Relaxed structures from a DFT study of AlMe3 adsorbed on bare Cu2O(111)

They can include metastable forms and reference structures, such as a clean host or a free molecule. Learned potentials proposed many of the starting structures, and made any amorphous part.

A slab (AlC3Cu64H9O32), relaxed in r2SCAN+rVV10 with the first 48 atoms held:
109
Lattice="11.9648 0 0 -5.9824 10.3618 0 0 0 30" pbc="T T F"
O 3.5 1.739 5
O 9.482 1.739 5
O 0.509 6.92 5
O 6.491 6.92 5
Cu -1.04 2.603 5.627
Cu 4.942 2.603 5.627
Cu -4.031 7.784 5.627
Cu 1.951 7.784 5.627
Cu 3.378 0.077 5.687
Cu 9.361 0.077 5.687
Cu 2.124 2.662 5.716
Cu 8.107 2.662 5.716
Cu 0.387 5.258 5.687
Cu 6.369 5.258 5.687
Cu -0.867 7.843 5.716
Cu 5.116 7.843 5.716
O 0.505 3.472 6.111
O 6.487 3.472 6.111
O -2.486 8.653 6.111
O 3.496 8.653 6.111
Cu -2.011 4.684 6.224
Cu 3.971 4.684 6.224
Cu -5.002 9.865 6.224
Cu 0.98 9.865 6.224
O -0.15 0.395 7.472
O 5.833 0.395 7.472
O -3.141 5.576 7.472
O 2.841 5.576 7.472
Cu 0.05 3.676 7.914
Cu 6.032 3.676 7.914
Cu -2.941 8.857 7.914
Cu 3.041 8.857 7.914
Cu 1.334 1.229 8.211
Cu 4.325 1.218 8.158
Cu 7.316 1.229 8.211
Cu 10.307 1.218 8.158
Cu -1.658 6.41 8.211
Cu 1.334 6.399 8.158
Cu 4.325 6.41 8.211
Cu 7.316 6.399 8.158
Cu 2.772 3.872 8.253
Cu 8.754 3.872 8.253
Cu -0.219 9.053 8.253
Cu 5.763 9.053 8.253
O 2.842 2.11 8.836
O 8.824 2.11 8.836
O -0.149 7.291 8.836
O 5.833 7.291 8.836
O 5.652 4.014 9.716
O -3.27 9.026 9.75
O -0.139 3.72 9.758
O 2.719 8.935 9.756
Cu 7.264 4.73 10.309
Cu -1.736 9.934 10.3
Cu -0.238 1.981 10.424
Cu 5.712 2.287 10.398
Cu -1.633 4.609 10.384
Cu -3.18 7.278 10.355
Cu 1.273 9.929 10.37
Cu 1.305 4.657 10.495
Cu 4.166 4.796 10.537
Cu -4.779 9.84 10.474
Cu 4.184 9.816 10.499
Cu 2.988 1.959 10.64
Cu 2.685 7.265 10.602
Cu 8.596 2.126 10.651
Cu -0.234 7.216 10.658
Cu 5.64 7.404 10.658
O 5.75 0.513 10.912
O -3.123 5.523 10.944
O 11.666 0.298 11.219
O 2.681 5.563 11.38
Cu 1.33 2.725 12.321
O 3.003 1.829 12.469
O 8.404 2.232 12.477
Cu 7.904 5.862 12.544
O -0.363 7.094 12.49
O 5.467 7.601 12.489
Cu -0.304 5.279 12.622
Cu -0.517 9.982 12.558
Cu 10.093 2.9 12.674
Cu 4.363 3.037 12.766
Cu 2.946 0.029 12.866
Cu 8.304 0.431 12.88
Cu 7.011 3.377 12.865
Cu 3.875 8.421 12.889
Cu 0.223 0.434 13.026
Cu 5.548 5.831 12.958
Cu -1.888 7.971 12.996
Cu 1.054 8.165 12.961
Cu 7.132 8.204 12.981
Cu 2.324 4.935 13.141
O -0.212 3.515 13.163
O 5.543 4.155 13.571
O 2.398 9.15 13.611
O -3.304 8.805 13.707
H 1.372 1.039 14.415
H -0.485 1.155 14.622
H 3.35 4.728 14.848
Al 0.438 3.472 14.86
C 0.524 1.452 15.013
C 2.294 4.503 15.101
H 2.472 3.602 15.714
H 1.964 5.305 15.766
H -0.869 5.444 15.869
H 0.601 0.936 15.972
H -1.755 3.941 16.09
C -0.753 4.382 16.11
H -0.407 4.33 17.147

A slab (AlC3Cu64H9O32), relaxed in r2SCAN+rVV10 with the first 48 atoms held:
109
Lattice="11.9648 0 0 -5.9824 10.3618 0 0 0 30" pbc="T T F"
O 3.5 1.739 5
O 9.482 1.739 5
O 0.509 6.92 5
O 6.491 6.92 5
Cu -1.04 2.603 5.627
Cu 4.942 2.603 5.627
Cu -4.031 7.784 5.627
Cu 1.951 7.784 5.627
Cu 3.378 0.077 5.687
Cu 9.361 0.077 5.687
Cu 2.124 2.662 5.716
Cu 8.107 2.662 5.716
Cu 0.387 5.258 5.687
Cu 6.369 5.258 5.687
Cu -0.867 7.843 5.716
Cu 5.116 7.843 5.716
O 0.505 3.472 6.111
O 6.487 3.472 6.111
O -2.486 8.653 6.111
O 3.496 8.653 6.111
Cu -2.011 4.684 6.224
Cu 3.971 4.684 6.224
Cu -5.002 9.865 6.224
Cu 0.98 9.865 6.224
O -0.15 0.395 7.472
O 5.833 0.395 7.472
O -3.141 5.576 7.472
O 2.841 5.576 7.472
Cu 0.05 3.676 7.914
Cu 6.032 3.676 7.914
Cu -2.941 8.857 7.914
Cu 3.041 8.857 7.914
Cu 1.334 1.229 8.211
Cu 4.325 1.218 8.158
Cu 7.316 1.229 8.211
Cu 10.307 1.218 8.158
Cu -1.658 6.41 8.211
Cu 1.334 6.399 8.158
Cu 4.325 6.41 8.211
Cu 7.316 6.399 8.158
Cu 2.772 3.872 8.253
Cu 8.754 3.872 8.253
Cu -0.219 9.053 8.253
Cu 5.763 9.053 8.253
O 2.842 2.11 8.836
O 8.824 2.11 8.836
O -0.149 7.291 8.836
O 5.833 7.291 8.836
O -0.285 3.57 9.743
O 5.793 3.968 9.73
O -3.357 9.09 9.736
O 2.925 9.102 9.76
Cu 2.737 7.29 10.145
Cu 7.381 4.846 10.179
Cu -1.801 9.924 10.324
Cu 1.333 9.91 10.274
Cu 5.811 2.227 10.387
Cu -1.669 4.624 10.425
Cu 1.158 4.57 10.402
Cu 4.249 4.788 10.39
Cu -4.956 9.988 10.391
Cu -0.251 1.757 10.518
Cu -3.28 7.382 10.479
Cu 4.555 9.951 10.481
Cu 8.797 1.82 10.653
Cu 2.959 2.282 10.652
Cu -0.285 7.165 10.674
Cu 5.953 7.567 10.692
O 5.75 0.433 10.834
O 2.648 5.559 10.94
O -3.087 5.636 11.096
Cu -0.078 0.287 12.419
Cu 5.473 5.921 12.438
Cu 3.094 6.603 12.442
O 8.662 1.554 12.491
O 3.119 2.416 12.486
Cu 7.756 5.145 12.509
O -0.424 7.103 12.531
Cu 4.726 8.365 12.521
Cu 0.099 10.044 12.526
Cu 2.968 0.572 12.569
Cu 1.318 2.9 12.621
Cu -0.345 5.245 12.642
Cu 10.268 2.498 12.666
Cu 4.707 3.386 12.657
Cu 7.073 7.724 12.729
Cu -1.814 8.3 12.729
Cu 7.267 2.754 12.763
Cu 2.697 10.074 12.782
Cu 1.162 7.946 12.959
O -0.293 3.509 13.17
O 6.242 4.246 13.248
O -3.356 9.218 13.151
O 2.931 8.33 13.359
O 0.393 0.007 14.3
O 7.208 7.7 14.797
Al -4.16 9.365 14.754
H -0.668 1.589 15.112
H -3.229 6.312 15.115
H 4.52 10.355 15.236
C 11.459 0.522 15.287
H 7.075 5.723 15.354
C 7.737 6.582 15.49
H 3.082 0.725 16.172
H -0.084 0.391 16.288
C -3.144 10.025 16.275
H -2.194 9.492 16.378
H 7.821 6.799 16.559
H -3.672 9.911 17.227
